Relaxed crystal structures

ScVO3 (Ibca), relaxed in r2SCAN:
{"group": "Ibca", "cell": {"a": 9.571, "b": 9.712, "c": 9.536}, "sites": [["V", "8b", 0.25, 0.25, 0.25], ["V", "8c", 0.967, 0, 0.25], ["Sc", "8d", 0.25, 0.9663, 0], ["Sc", "8e", 0, 0.25, 0.962], ["O", "16f", 0.3963, 0.1468, 0.3786], ["O", "16f", 0.3801, 0.3899, 0.1627], ["O", "16f", 0.1583, 0.378, 0.3853]]}

Mn2TeO6 (P42/mnm), relaxed in HSE06:
{"group": "P4_2/mnm", "cell": {"a": 4.734, "c": 8.745}, "sites": [["Mn", "4e", 0, 0, 0.3355], ["Te", "2a", 0, 0, 0], ["O", "4f", 0.3005, 0.3005, 0], ["O", "8j", 0.3173, 0.3173, 0.3348]]}

NdVO3 (Pnma), relaxed in r2SCAN:
{"group": "Pnma", "cell": {"a": 5.585, "b": 7.789, "c": 5.433}, "sites": [["Nd", "4c", 0.0528, 0.25, 0.4885], ["V", "4a", 0, 0, 0], ["O", "4c", 0.4784, 0.25, 0.585], ["O", "8d", 0.2066, 0.544, 0.7086]]}
